Relaxed crystal structures

Mg4Mn3Ga3 (Pmma), relaxed in r2SCAN:
{"group": "Pmma", "cell": {"a": 5.431, "b": 9.051, "c": 7.173}, "sites": [["Mg", "2e", 0.25, 0, 0.375], ["Mg", "2f", 0.25, 0.5, 0.7714], ["Mg", "4k", 0.25, 0.271, 0.1304], ["Mn", "2a", 0, 0, 0], ["Mn", "4h", 0, 0.2794, 0.5], ["Ga", "2f", 0.25, 0.5, 0.3731], ["Ga", "4k", 0.25, 0.1548, 0.7601]]}

Mg4Mn3Ga3 (Im-3), relaxed in r2SCAN:
{"group": "Im-3", "cell": {"a": 14.123}, "sites": [["Ga", "24g", 0, 0.0945, 0.153], ["Ga", "24g", 0, 0.1789, 0.3101], ["Mn", "48h", 0.1599, 0.192, 0.4043], ["Mg", "16f", 0.1902, 0.1902, 0.1902], ["Mg", "24g", 0, 0.3089, 0.1191], ["Mg", "12e", 0.4009, 0, 0.5], ["Mg", "12e", 0.1975, 0, 0.5]]}

Mg4Mn3Ga3 (R3), relaxed in r2SCAN:
{"group": "R3", "cell": {"a": 19.912, "c": 12.202}, "sites": [["Ga", "9b", 0.0855, 0.0728, 0.165], ["Ga", "9b", -0.085, -0.0732, -0.1621], ["Mn", "9b", 0.0195, 0.1282, 0.0408], ["Mn", "9b", -0.0192, -0.1294, -0.0384], ["Mn", "9b", 0.162, 0.1421, 0.3351], ["Mn", "9b", -0.166, -0.151, -0.3237], ["Ga", "9b", 0.0437, 0.2609, 0.083], ["Ga", "9b", -0.0411, -0.2625, -0.0902], ["Mn", "9b", 0.0941, 0.1534, 0.5032], ["Mn", "9b", 0.1779, 0.3867, 0.0412], ["Mn", "9b", 0.0368, -0.2798, -0.2533], ["Mn", "9b", -0.3031, -0.2642, -0.2859], ["Ga", "9b", -0.0933, -0.151, -0.4952], ["Ga", "9b", -0.1803, -0.3877, -0.0331], ["Ga", "9b", -0.0373, 0.2768, 0.2495], ["Ga", "9b", 0.2989, 0.2548, 0.2846], ["Mg", "3a", 0, 0, 0.3733], ["Mg", "3a", 0, 0, 0.6315], ["Mg", "9b", 0.2485, 0.1227, 0.1255], ["Mg", "9b", -0.2504, -0.127, -0.1241], ["Mg", "9b", 0.137, -0.0225, 0.2813], ["Mg", "9b", -0.1403, 0.0195, -0.2773], ["Mg", "9b", 0.0623, -0.1769, 0.1225], ["Mg", "9b", -0.0617, 0.1784, -0.1191], ["Mg", "9b", -0.1028, 0.2028, 0.6017], ["Mg", "9b", 0.0987, -0.2018, -0.6006], ["Mg", "9b", 0.0362, 0.2655, 0.4728], ["Mg", "9b", -0.0358, -0.2684, -0.4662]]}

Mg4Mn3Ga3 (Pmna), relaxed in r2SCAN:
{"group": "Pmna", "cell": {"a": 5.443, "b": 18.18, "c": 7.133}, "sites": [["Ga", "2a", 0, 0, 0], ["Ga", "2d", 0, 0.5, 0], ["Ga", "4h", 0, 0.3489, 0.9894], ["Ga", "4h", 0, 0.1781, 0.3769], ["Mg", "4h", 0, 0.1782, 0.9757], ["Mg", "4h", 0, 0.065, 0.6256], ["Mg", "4h", 0, 0.2942, 0.6183], ["Mg", "4h", 0, 0.4305, 0.3759], ["Mn", "4g", 0.25, 0.0699, 0.25], ["Mn", "4g", 0.25, 0.2871, 0.25], ["Mn", "4g", 0.25, 0.5713, 0.25]]}

Mg4Mn3Ga3 (P63/mmc), relaxed in r2SCAN:
{"group": "P6_3/mmc", "cell": {"a": 8.684, "c": 5.342}, "sites": [["Mn", "6g", 0.5, 0, 0], ["Ga", "6h", 0.2188, 0.4376, 0.25], ["Mg", "6h", 0.8678, 0.7356, 0.25], ["Mg", "2d", "1/3", "2/3", 0.75]]}

Mg4Mn3Ga3 (Cmcm), relaxed in r2SCAN:
{"group": "Cmcm", "cell": {"a": 8.834, "b": 29.576, "c": 5.38}, "sites": [["Mn", "8e", 0.2756, 0, 0], ["Mn", "8d", 0.25, 0.25, 0], ["Mn", "8f", 0, 0.1223, -0.0025], ["Ga", "8g", 0.1604, 0.0652, 0.25], ["Ga", "4c", 0, 0.4719, 0.25], ["Ga", "8g", 0.1678, 0.8204, 0.25], ["Ga", "4c", 0, 0.7345, 0.25], ["Mg", "4c", 0, 0.9685, 0.25], ["Mg", "4c", 0, 0.5672, 0.25], ["Mg", "8g", 0.2833, 0.908, 0.25], ["Mg", "8g", 0.2945, 0.158, 0.25], ["Mg", "4c", 0, 0.2081, 0.25], ["Mg", "4c", 0, 0.3102, 0.25]]}

Mg4Mn3Ga3 (Cmmm), relaxed in r2SCAN:
{"group": "Cmmm", "cell": {"a": 5.337, "b": 15.213, "c": 8.684}, "sites": [["Mn", "8o", 0.2525, 0, 0.2538], ["Mn", "4e", 0.25, 0.25, 0], ["Ga", "2a", 0, 0, 0], ["Ga", "2c", 0.5, 0, 0.5], ["Ga", "8n", 0, 0.1445, 0.1839], ["Mg", "4i", 0, 0.4087, 0], ["Mg", "4j", 0, 0.1039, 0.5], ["Mg", "8n", 0, 0.319, 0.3082]]}
